Relaxed structures: P4132 Nb3Al2C(100) on Pna21 CdP2(010)

2 cells of Nb3Al2C(100) on 2 of CdP2(010), with [01-1] along [100]; the film is strained by +3.2% and −0.9% in the plane and −0.6% along its normal. The learned potential PET-MAD placed the film on the substrate, for up to three pairs of terminations. DFT then relaxed up to 6 Å on each side of the interface, with the rest of the substrate held and the rest of the film rigid, and the same atoms of each slab alone.

The interface (28 Al, 14 C, 28 Cd, 42 Nb and 56 P atoms), relaxed in r2SCAN+rVV10:
168
Lattice="0 9.9192 0 -10.3401 0 0 0 0 44.8" pbc="T T F"
Cd -5.304 1.208 7.07
Cd -0.134 1.208 7.07
P -7.185 9.587 7.492
P -2.014 9.587 7.492
P -8.476 1.167 8.552
P -3.306 1.167 8.552
P -5.917 8.567 8.951
P -0.747 8.567 8.951
Cd -7.952 3.349 9.718
Cd -2.782 3.349 9.718
P -9.641 9.915 9.995
P -4.471 9.915 9.995
P -9.675 5.179 10.113
P -4.505 5.179 10.113
Cd -7.695 8.373 10.823
Cd -2.525 8.373 10.823
P -5.921 3.811 11.164
P -0.75 3.811 11.164
P -8.575 6.155 11.719
P -3.405 6.155 11.719
Cd -5.185 1.514 11.972
Cd -0.015 1.514 11.972
P -6.998 4.927 12.68
P -1.828 4.927 12.68
P -6.983 9.857 12.894
P -1.813 9.857 12.894
Cd -10.337 6.48 13.579
Cd -5.167 6.48 13.579
P -8.55 1.186 13.802
P -3.38 1.186 13.802
P -5.965 8.733 14.437
P -0.795 8.733 14.437
Cd -7.752 3.439 14.661
Cd -2.582 3.439 14.661
P -9.568 0.062 15.346
P -4.398 0.062 15.346
P -9.568 5.022 15.595
P -4.398 5.022 15.595
Cd -7.752 8.398 16.28
Cd -2.582 8.398 16.28
P -5.965 3.774 16.503
P -0.795 3.774 16.503
P -8.55 6.145 17.138
P -3.38 6.145 17.138
Cd -10.337 1.521 17.362
Cd -5.167 1.521 17.362
P -6.983 4.897 18.047
P -1.813 4.897 18.047
P -6.983 9.857 18.296
P -1.813 9.857 18.296
Cd -10.337 6.48 18.981
Cd -5.167 6.48 18.981
P -8.55 1.186 19.204
P -3.38 1.186 19.204
P -5.965 8.733 19.84
P -0.795 8.733 19.84
Cd -7.752 3.439 20.063
Cd -2.582 3.439 20.063
P -9.569 0.09 20.775
P -4.412 0.087 20.771
P -4.366 4.984 20.946
P -9.666 4.953 21.007
Cd -2.605 8.39 21.613
Cd -7.779 8.431 21.698
P -5.896 3.699 21.887
P -0.928 3.731 21.955
P -8.648 6.123 22.501
P -3.332 6.125 22.47
Cd -10.329 1.576 22.778
Cd -5.217 1.375 22.979
P -6.802 5.136 23.205
P -2.015 4.733 23.589
P -1.635 9.654 23.674
P -6.594 9.293 23.818
Cd -5.263 7.106 23.962
P -10.156 8.513 24.047
Cd -10.269 5.779 24.714
P -3.389 1.945 24.92
P -9.279 2.098 25.119
Cd -7.774 4.419 25.333
P -7.049 1.649 25.559
Cd -2.968 6.881 25.661
Nb -8.443 9.489 25.686
P -2.525 9.731 25.696
Al -5.21 3.041 26.074
Nb -2.554 3.928 26.161
Al -0.349 7.962 26.293
P -6.905 7.86 26.589
Nb -5.481 5.774 26.944
Nb -0.454 1 26.956
Al -10.046 3.781 26.975
Al -4.688 8.678 27.126
C -8.747 0.559 27.542
Nb -3.452 1.329 27.522
C -3.378 5.428 27.5
Nb -8.563 6.236 27.562
Al -7.296 3.636 27.907
Nb -6.587 0.854 27.955
Nb -1.295 5.906 28.052
Al -2.112 8.644 28.061
Nb -9.555 8.765 28.648
Nb -4.36 3.767 28.673
Al -1.435 2.984 28.762
Al -6.527 7.897 28.992
C -4.801 1.677 29.215
C -9.881 6.671 29.241
Nb -3.884 6.671 29.243
Nb -9.136 1.714 29.29
Al -6.571 5.403 29.64
Al -1.409 0.539 29.667
Nb -9.488 4.576 29.766
Nb -4.337 9.537 29.797
Nb -6.47 2.537 30.413
Nb -1.257 7.493 30.459
Al -2.144 4.727 30.621
Al -7.344 9.708 30.634
Nb -3.443 2.141 30.995
C -8.623 2.978 31.021
Nb -8.59 7.104 31.01
C -3.436 7.922 31.01
Al -4.713 4.728 31.372
Al -9.895 9.688 31.373
Nb -0.445 2.56 31.565
Nb -5.588 7.511 31.588
Nb -7.721 4.592 32.201
Nb -2.551 9.551 32.201
Al -5.467 0.475 32.383
Al -0.297 5.435 32.383
Nb -8.152 1.716 32.765
C -2.136 1.713 32.77
C -7.306 6.673 32.77
Nb -2.982 6.676 32.765
Al -5.463 2.959 33.148
Al -0.293 7.919 33.148
Nb -2.55 3.789 33.324
Nb -7.72 8.749 33.324
Nb -0.433 0.875 33.932
Nb -5.603 5.835 33.932
Al -9.875 3.669 34.159
Al -4.705 8.628 34.159
C -8.586 0.435 34.496
Nb -3.428 1.267 34.523
C -3.416 5.395 34.496
Nb -8.598 6.227 34.523
Al -7.322 3.674 34.901
Al -2.152 8.633 34.901
Nb -6.42 0.915 35.126
Nb -1.249 5.875 35.126
Nb -4.345 3.797 35.726
Nb -9.515 8.757 35.726
Al -1.393 2.963 35.871
Al -6.563 7.923 35.871
Nb -9.059 1.738 36.146
Nb -3.889 6.698 36.146
C -4.747 1.694 36.312
C -9.917 6.653 36.312
Al -1.342 0.448 36.706
Al -6.513 5.408 36.706
Nb -9.485 4.561 36.977
Nb -4.314 9.52 36.977
Nb -6.488 2.453 37.484
Nb -1.318 7.412 37.484
Al -2.293 4.765 37.616
Al -7.463 9.725 37.616
Nb -3.321 2.097 37.73
C -8.433 2.949 37.748
Nb -8.491 7.057 37.73
C -3.263 7.909 37.748

The strained slab of P4132 Nb3Al2C(100) alone (28 Al, 14 C and 42 Nb atoms), relaxed in r2SCAN+rVV10:
84
Lattice="0 9.9192 0 -10.3401 0 0 0 0 25.6" pbc="T T F"
Al -5.285 2.949 7.013
Al -0.114 7.908 7.012
Nb -2.714 3.755 7.269
Nb -7.885 8.714 7.269
Nb -0.321 0.851 7.765
Nb -5.491 5.811 7.765
Al -10.102 3.733 7.851
Al -4.932 8.692 7.851
C -8.618 0.561 8.182
C -3.448 5.521 8.182
Nb -3.421 1.33 8.451
Nb -8.591 6.29 8.451
Al -7.33 3.694 8.55
Al -2.16 8.653 8.55
Nb -6.537 0.925 8.845
Nb -1.366 5.885 8.845
Al -1.436 2.983 9.642
Nb -4.285 3.878 9.571
Al -6.606 7.942 9.642
Nb -9.455 8.837 9.572
Nb -9.092 1.771 10.007
C -4.766 1.8 10.022
Nb -3.922 6.731 10.007
C -9.936 6.76 10.022
Al -1.414 0.494 10.418
Al -6.584 5.454 10.418
Nb -9.533 4.643 10.596
Nb -4.363 9.602 10.595
Nb -6.458 2.579 11.233
Nb -1.288 7.539 11.233
Al -2.151 4.789 11.428
Al -7.321 9.749 11.428
Nb -3.42 2.182 11.816
C -8.606 3.014 11.781
Nb -8.59 7.142 11.816
C -3.436 7.973 11.781
Al -4.714 4.79 12.198
Al -9.884 9.75 12.198
Nb -0.418 2.613 12.369
Nb -5.588 7.572 12.369
Nb -7.707 4.634 13.001
Nb -2.537 9.593 13.001
Al -5.453 0.517 13.183
Al -0.283 5.477 13.183
Nb -8.138 1.758 13.565
C -2.122 1.755 13.57
C -7.292 6.715 13.57
Nb -2.968 6.718 13.565
Al -5.449 3.001 13.949
Al -0.279 7.961 13.949
Nb -2.537 3.831 14.124
Nb -7.707 8.791 14.124
Nb -0.419 0.917 14.732
Nb -5.589 5.877 14.732
Al -9.861 3.711 14.959
Al -4.691 8.67 14.959
C -8.572 0.477 15.297
Nb -3.414 1.309 15.323
C -3.402 5.437 15.297
Nb -8.584 6.269 15.323
Al -7.309 3.716 15.701
Al -2.139 8.675 15.701
Nb -6.406 0.958 15.926
Nb -1.236 5.917 15.926
Nb -4.331 3.839 16.526
Nb -9.502 8.799 16.526
Al -1.38 3.005 16.671
Al -6.55 7.965 16.671
Nb -9.045 1.78 16.946
Nb -3.875 6.74 16.946
C -4.733 1.736 17.112
C -9.904 6.695 17.112
Al -1.329 0.49 17.506
Al -6.499 5.45 17.506
Nb -9.471 4.603 17.777
Nb -4.301 9.562 17.777
Nb -6.474 2.495 18.284
Nb -1.304 7.454 18.284
Al -2.28 4.807 18.417
Al -7.45 9.767 18.417
Nb -3.307 2.139 18.531
C -8.419 2.991 18.548
Nb -8.477 7.099 18.531
C -3.249 7.951 18.548

The interface (28 Al, 14 C, 28 Cd, 42 Nb and 56 P atoms), relaxed in r2SCAN+rVV10:
168
Lattice="0 9.9192 0 -10.3401 0 0 0 0 44.8" pbc="T T F"
Cd -5.304 1.208 6.865
Cd -0.134 1.208 6.865
P -7.185 9.587 7.288
P -2.014 9.587 7.288
P -8.476 1.167 8.347
P -3.306 1.167 8.347
P -5.917 8.567 8.746
P -0.747 8.567 8.746
Cd -7.952 3.349 9.513
Cd -2.782 3.349 9.513
P -9.641 9.915 9.79
P -4.471 9.915 9.79
P -9.675 5.179 9.908
P -4.505 5.179 9.908
Cd -7.695 8.373 10.619
Cd -2.525 8.373 10.619
P -5.921 3.811 10.96
P -0.75 3.811 10.96
P -8.575 6.155 11.515
P -3.405 6.155 11.515
Cd -5.185 1.514 11.768
Cd -0.015 1.514 11.768
P -6.998 4.927 12.476
P -1.828 4.927 12.476
P -6.983 9.857 12.689
P -1.813 9.857 12.689
Cd -10.337 6.48 13.374
Cd -5.167 6.48 13.374
P -8.55 1.186 13.598
P -3.38 1.186 13.598
P -5.965 8.733 14.233
P -0.795 8.733 14.233
Cd -7.752 3.439 14.456
Cd -2.582 3.439 14.456
P -9.568 0.062 15.141
P -4.398 0.062 15.141
P -9.568 5.022 15.39
P -4.398 5.022 15.39
Cd -7.752 8.398 16.075
Cd -2.582 8.398 16.075
P -5.965 3.774 16.299
P -0.795 3.774 16.299
P -8.55 6.145 16.934
P -3.38 6.145 16.934
Cd -10.337 1.521 17.158
Cd -5.167 1.521 17.158
P -6.983 4.897 17.843
P -1.813 4.897 17.843
P -6.983 9.857 18.092
P -1.813 9.857 18.092
Cd -10.337 6.48 18.776
Cd -5.167 6.48 18.776
P -8.55 1.186 19
P -3.38 1.186 19
P -5.965 8.733 19.635
P -0.795 8.733 19.635
Cd -7.752 3.439 19.859
Cd -2.582 3.439 19.859
P -9.59 0.099 20.554
P -4.417 0.083 20.595
P -9.573 4.946 20.709
P -4.41 5.05 20.789
Cd -7.781 8.428 21.392
P -0.763 3.668 21.625
Cd -2.541 8.505 21.562
P -5.96 3.829 21.753
P -8.457 6.102 22.169
P -3.305 6.126 22.324
Cd -5.556 1.483 22.493
Cd -9.849 1.663 22.72
P -1.911 4.673 23.2
P -6.989 4.893 23.351
P -1.205 9.495 23.6
P -7.476 9.226 23.827
Cd -10.136 5.942 23.948
P -7.71 1.424 24.089
P -2.186 1.409 24.134
Cd -4.949 6.214 24.391
P -5.434 8.799 24.584
P -4.258 0.767 24.707
Cd -1.948 7.382 24.905
P -9.741 3.583 25.144
Cd -8.809 7.729 25.627
Nb -7.642 4.841 26.16
P -9.946 0.288 26.329
Nb -2.201 9.892 26.315
Al -1.262 2.597 26.49
C -2.313 5.764 26.508
Al -6.331 7.534 26.712
Nb -5.33 0.216 26.84
Nb -0.316 5.337 26.781
Nb -8.608 2.477 27.139
C -6.903 1.362 27.398
Al -5.676 3.102 27.387
Nb -3.376 7.306 27.373
Al -0.373 8.19 27.686
C -8.905 4.492 27.937
C -3.632 9.43 27.941
Nb -2.894 4.491 28.102
Nb -8.029 9.511 28.099
Al -5.577 5.62 28.325
Al -0.42 0.832 28.501
Nb -3.223 1.624 28.486
Nb -8.539 6.573 28.491
Nb -0.302 3.676 29.111
Nb -5.35 8.587 29.202
Al -6.246 1.46 29.398
Al -1.169 6.41 29.405
Nb -7.592 4.055 29.684
C -7.555 8.163 29.672
Nb -2.414 8.991 29.726
C -2.432 3.2 29.777
Al -8.861 1.488 30.132
Al -3.742 6.404 30.089
Nb -4.631 3.631 30.282
Nb -9.736 8.603 30.322
Nb -1.52 1.607 30.947
Nb -6.746 6.563 30.904
Al -4.422 0.759 31.105
Al -9.628 5.727 31.099
C -6.296 4.483 31.47
Nb -1.988 4.485 31.495
C -1.111 9.434 31.491
Nb -7.13 9.458 31.457
Al -9.63 3.245 31.879
Al -4.46 8.204 31.879
Nb -6.722 2.4 32.061
Nb -1.552 7.36 32.061
Nb -9.763 0.368 32.679
Nb -4.593 5.328 32.679
Al -3.722 2.557 32.859
Al -8.892 7.517 32.859
Nb -7.599 4.906 33.238
Nb -2.429 9.866 33.238
C -7.613 0.765 33.264
C -2.443 5.725 33.264
Al -1.153 2.554 33.629
Al -6.323 7.513 33.629
Nb -5.456 0.351 33.826
Nb -0.286 5.311 33.826
Nb -8.503 2.393 34.452
Nb -3.333 7.352 34.452
Al -5.579 3.219 34.633
Al -0.409 8.179 34.633
C -8.931 4.492 34.998
Nb -2.913 4.479 35.037
Nb -8.083 9.438 35.037
C -3.761 9.452 34.998
Al -0.433 0.742 35.41
Al -5.603 5.702 35.41
Nb -3.311 1.628 35.501
Nb -8.481 6.587 35.501
Nb -0.34 3.66 36.201
Nb -5.51 8.62 36.201
Al -6.311 1.461 36.504
Al -1.141 6.42 36.504
Nb -7.564 4.037 36.578
Nb -2.394 8.996 36.578
C -2.419 3.267 36.852
C -7.589 8.226 36.852
Al -9.078 1.531 37.21
Al -3.908 6.491 37.21
Nb -4.471 3.571 37.285
Nb -9.641 8.531 37.285
Nb -1.657 1.561 37.803
Nb -6.827 6.52 37.803
Al -4.26 0.648 38.011
Al -9.43 5.607 38.011

The strained slab of P4132 Nb3Al2C(100) alone (28 Al, 14 C and 42 Nb atoms), relaxed in r2SCAN+rVV10:
84
Lattice="0 9.9192 0 -10.3401 0 0 0 0 25.6" pbc="T T F"
Nb -7.504 4.901 7.121
Nb -2.332 9.857 7.12
Al -1.214 2.552 7.244
Al -6.38 7.514 7.247
Nb -5.338 0.159 7.385
Nb -0.171 5.118 7.386
C -6.975 1.289 7.664
C -1.808 6.245 7.672
Nb -8.634 2.449 7.924
Nb -3.464 7.409 7.928
Al -5.654 3.05 8.016
Al -0.486 8.009 8.018
C -8.886 4.454 8.607
C -3.713 9.416 8.607
Nb -2.779 4.487 8.655
Nb -7.946 9.449 8.656
Al -0.35 0.669 8.9
Al -5.52 5.627 8.901
Nb -3.335 1.594 9.072
Nb -8.508 6.551 9.072
Nb -0.223 3.66 9.793
Nb -5.39 8.622 9.795
Al -6.312 1.442 9.917
Al -1.142 6.399 9.919
C -2.396 3.183 10.289
Nb -7.549 4.028 10.316
C -7.564 8.141 10.285
Nb -2.378 8.989 10.316
Al -8.888 1.447 10.659
Al -3.719 6.407 10.659
Nb -4.592 3.616 10.854
Nb -9.761 8.576 10.853
Nb -1.539 1.6 11.509
Nb -6.71 6.56 11.509
Al -4.442 0.766 11.682
Al -9.611 5.725 11.683
Nb -1.973 4.5 12.04
Nb -7.144 9.459 12.041
C -6.252 4.481 12.065
C -1.081 9.44 12.065
Al -9.611 3.236 12.458
Al -4.441 8.196 12.458
Nb -6.702 2.392 12.64
Nb -1.532 7.351 12.64
Nb -9.743 0.36 13.258
Nb -4.573 5.319 13.258
Al -3.702 2.549 13.438
Al -8.872 7.508 13.438
C -7.593 0.757 13.842
Nb -7.58 4.897 13.817
C -2.423 5.716 13.842
Nb -2.409 9.857 13.817
Al -1.133 2.545 14.207
Al -6.303 7.505 14.207
Nb -5.436 0.342 14.405
Nb -0.266 5.302 14.405
Nb -8.483 2.384 15.03
Nb -3.313 7.343 15.03
Al -5.559 3.21 15.211
Al -0.389 8.17 15.211
C -8.911 4.483 15.576
Nb -2.893 4.47 15.616
Nb -8.063 9.43 15.616
C -3.741 9.443 15.576
Al -0.413 0.733 15.988
Al -5.583 5.693 15.988
Nb -3.291 1.619 16.079
Nb -8.461 6.579 16.079
Nb -0.32 3.652 16.779
Nb -5.49 8.611 16.779
Al -6.292 1.452 17.082
Al -1.121 6.412 17.082
Nb -7.544 4.028 17.156
Nb -2.374 8.987 17.156
C -2.399 3.258 17.431
C -7.569 8.217 17.431
Al -9.058 1.523 17.788
Al -3.888 6.482 17.788
Nb -4.451 3.563 17.863
Nb -9.621 8.522 17.863
Nb -1.637 1.552 18.381
Nb -6.808 6.512 18.381
Al -4.24 0.639 18.59
Al -9.41 5.599 18.59

The interface (28 Al, 14 C, 28 Cd, 42 Nb and 56 P atoms), relaxed in r2SCAN+rVV10:
168
Lattice="0 9.9192 0 -10.3401 0 0 0 0 44.8" pbc="T T F"
Cd -5.304 1.208 6.862
Cd -0.134 1.208 6.862
P -7.185 9.587 7.285
P -2.014 9.587 7.285
P -8.476 1.167 8.344
P -3.306 1.167 8.344
P -5.917 8.567 8.743
P -0.747 8.567 8.743
Cd -7.952 3.349 9.511
Cd -2.782 3.349 9.511
P -9.641 9.915 9.788
P -4.471 9.915 9.788
P -9.675 5.179 9.905
P -4.505 5.179 9.905
Cd -7.695 8.373 10.616
Cd -2.525 8.373 10.616
P -5.921 3.811 10.957
P -0.75 3.811 10.957
P -8.575 6.155 11.512
P -3.405 6.155 11.512
Cd -5.185 1.514 11.765
Cd -0.015 1.514 11.765
P -6.998 4.927 12.473
P -1.828 4.927 12.473
P -6.983 9.857 12.686
P -1.813 9.857 12.686
Cd -10.337 6.48 13.371
Cd -5.167 6.48 13.371
P -8.55 1.186 13.595
P -3.38 1.186 13.595
P -5.965 8.733 14.23
P -0.795 8.733 14.23
Cd -7.752 3.439 14.453
Cd -2.582 3.439 14.453
P -9.568 0.062 15.138
P -4.398 0.062 15.138
P -9.568 5.022 15.387
P -4.398 5.022 15.387
Cd -7.752 8.398 16.072
Cd -2.582 8.398 16.072
P -5.965 3.774 16.296
P -0.795 3.774 16.296
P -8.55 6.145 16.931
P -3.38 6.145 16.931
Cd -10.337 1.521 17.155
Cd -5.167 1.521 17.155
P -6.983 4.897 17.84
P -1.813 4.897 17.84
P -6.983 9.857 18.089
P -1.813 9.857 18.089
Cd -10.337 6.48 18.773
Cd -5.167 6.48 18.773
P -8.55 1.186 18.997
P -3.38 1.186 18.997
P -5.965 8.733 19.632
P -0.795 8.733 19.632
Cd -7.752 3.439 19.856
Cd -2.582 3.439 19.856
P -4.367 9.918 20.522
P -9.547 0.03 20.555
P -4.328 5.057 20.779
P -9.496 5.135 20.869
Cd -7.751 8.293 21.476
Cd -2.53 8.369 21.469
P -5.895 3.765 21.6
P -0.763 3.899 21.704
Cd -5.072 1.536 22.44
Cd -10.338 1.649 22.435
P -3.256 6.093 22.371
P -8.54 6.117 22.574
P -6.892 4.788 23.221
P -7.085 0.064 23.309
P -2.546 1.367 23.44
P -1.805 4.764 23.415
P -2.115 9.211 23.895
P -10.249 8.832 24.042
Cd -5.039 6.347 24.149
P -8.898 0.765 24.449
P -5.777 9.044 24.746
P -3.739 2.463 25.016
Cd -7.878 3.263 25.036
Cd -9.981 6.067 25.043
Cd -2.55 7.141 25.706
P -4.76 0.749 25.907
Nb -4.634 4.367 26.458
Nb -9.861 9.317 26.459
Al -0.14 2.209 26.574
Al -5.442 7.161 26.682
C -6.596 4.011 26.925
Nb -1.548 4.655 27.098
C -1.52 8.982 27.092
Nb -6.768 9.646 27.082
Al -8.12 7.116 27.299
Al -2.803 2.12 27.352
Nb -8.774 4.319 27.544
Nb -3.582 9.26 27.617
Nb -5.832 2.224 28.118
Nb -0.696 7.201 28.105
Al -8.728 1.438 28.313
Al -3.582 6.37 28.36
C -5.455 0.167 28.747
C -0.212 5.137 28.657
Nb -6.244 5.142 28.781
Nb -1.045 0.217 28.855
Al -3.593 3.893 29.099
Al -8.766 8.847 29.136
Nb -0.653 3.077 29.322
Nb -5.838 8.016 29.315
Nb -3.727 0.997 29.908
Nb -8.895 5.938 29.884
Al -8.004 3.194 30.107
Al -2.838 8.143 30.143
Nb -6.726 0.615 30.53
C -1.584 1.477 30.512
Nb -1.567 5.571 30.479
C -6.756 6.407 30.49
Al -5.449 3.194 30.848
Al -0.277 8.145 30.862
Nb -9.728 1.022 31.075
Nb -4.578 5.966 31.075
Nb -2.463 3.06 31.695
Nb -7.617 8.011 31.707
Al -9.87 3.892 31.877
Al -4.7 8.852 31.877
C -8.031 0.171 32.264
Nb -2.014 0.173 32.259
Nb -7.184 5.133 32.259
C -2.861 5.13 32.264
Al -4.701 1.416 32.648
Al -9.871 6.376 32.648
Nb -7.615 2.256 32.828
Nb -2.445 7.216 32.828
Nb -4.575 4.294 33.416
Nb -9.745 9.254 33.416
Al -0.28 2.126 33.65
Al -5.45 7.085 33.65
C -6.749 3.859 34.011
Nb -1.555 4.717 34.022
C -1.579 8.819 34.011
Nb -6.725 9.677 34.022
Al -2.84 2.122 34.405
Al -8.01 7.082 34.405
Nb -8.906 4.328 34.622
Nb -3.736 9.288 34.622
Nb -5.825 2.24 35.18
Nb -0.655 7.199 35.18
Al -8.764 1.429 35.379
Al -3.594 6.389 35.379
Nb -1.073 0.148 35.707
Nb -6.243 5.107 35.707
C -5.345 0.165 35.855
C -0.175 5.125 35.855
Al -3.555 3.906 36.185
Al -8.725 8.866 36.185
Nb -0.719 3.042 36.342
Nb -5.889 8.002 36.342
Nb -3.526 1.087 36.986
Nb -8.696 6.047 36.986
Nb -6.753 0.676 37.281
Al -8.131 3.159 37.252
Nb -1.583 5.635 37.281
Al -2.961 8.118 37.252
C -1.499 1.346 37.51
C -6.669 6.306 37.51
Al -5.442 3.126 37.864
Al -0.272 8.086 37.864
Nb -9.958 0.935 37.979
Nb -4.788 5.895 37.979

The strained slab of P4132 Nb3Al2C(100) alone (28 Al, 14 C and 42 Nb atoms), relaxed in r2SCAN+rVV10:
84
Lattice="0 9.9192 0 -10.3401 0 0 0 0 25.6" pbc="T T F"
Nb -4.746 4.38 7.091
Nb -9.916 9.339 7.091
Al -0.314 2.187 7.16
Al -5.484 7.147 7.16
C -6.651 4.006 7.523
C -1.481 8.966 7.523
Al -2.994 2.139 7.796
Nb -1.608 4.626 7.796
Al -8.165 7.098 7.796
Nb -6.778 9.586 7.796
Nb -8.691 4.181 8.089
Nb -3.521 9.141 8.089
Nb -5.917 2.248 8.68
Nb -0.747 7.208 8.68
Al -8.773 1.415 8.859
Al -3.603 6.375 8.859
C -5.342 0.188 9.184
C -0.172 5.147 9.184
Nb -1.071 0.196 9.356
Nb -6.241 5.155 9.356
Al -3.616 3.879 9.669
Al -8.787 8.839 9.669
Nb -0.657 3.065 9.881
Nb -5.827 8.024 9.881
Nb -3.742 0.952 10.429
Nb -8.912 5.911 10.429
Al -8.022 3.169 10.655
Al -2.852 8.129 10.655
Nb -6.735 0.591 11.032
C -1.604 1.46 11.043
Nb -1.565 5.55 11.032
C -6.774 6.419 11.043
Al -5.463 3.172 11.398
Al -0.293 8.132 11.398
Nb -9.754 1.004 11.626
Nb -4.584 5.963 11.626
Nb -2.467 3.043 12.259
Nb -7.637 8.002 12.259
Al -9.874 3.883 12.415
Al -4.704 8.842 12.415
C -8.035 0.161 12.803
Nb -2.018 0.164 12.797
Nb -7.188 5.124 12.797
C -2.865 5.121 12.803
Al -4.705 1.407 13.186
Al -9.875 6.366 13.186
Nb -7.619 2.247 13.366
Nb -2.449 7.207 13.366
Nb -4.579 4.285 13.954
Nb -9.749 9.245 13.954
Al -0.284 2.116 14.188
Al -5.454 7.076 14.188
C -6.753 3.85 14.549
C -1.584 8.809 14.549
Nb -1.559 4.708 14.56
Nb -6.729 9.667 14.56
Al -2.844 2.113 14.943
Al -8.014 7.072 14.943
Nb -8.91 4.319 15.16
Nb -3.74 9.278 15.16
Nb -5.829 2.23 15.718
Nb -0.659 7.19 15.718
Al -8.769 1.42 15.918
Al -3.599 6.38 15.918
Nb -1.077 0.139 16.245
Nb -6.247 5.098 16.245
C -5.349 0.156 16.394
C -0.179 5.116 16.394
Al -3.559 3.897 16.724
Al -8.729 8.856 16.724
Nb -0.723 3.033 16.88
Nb -5.893 7.992 16.88
Nb -3.53 1.078 17.524
Nb -8.7 6.038 17.524
Nb -6.757 0.666 17.819
Al -8.135 3.15 17.791
Nb -1.587 5.626 17.819
Al -2.965 8.109 17.791
C -1.503 1.337 18.048
C -6.673 6.296 18.048
Al -5.446 3.117 18.402
Al -0.276 8.077 18.402
Nb -9.962 0.926 18.517
Nb -4.792 5.885 18.517
